Relaxed crystal structures

Sc2CoSi (Fm-3m), relaxed in r2SCAN:
{"group": "Fm-3m", "cell": {"a": 6.436}, "sites": [["Co", "4a", 0, 0, 0], ["Si", "4b", 0.5, 0.5, 0.5], ["Sc", "8c", 0.25, 0.25, 0.25]]}

Sc2CuGa (Fm-3m), relaxed in r2SCAN:
{"group": "Fm-3m", "cell": {"a": 6.591}, "sites": [["Cu", "4a", 0, 0, 0], ["Ga", "4b", 0.5, 0.5, 0.5], ["Sc", "8c", 0.25, 0.25, 0.25]]}
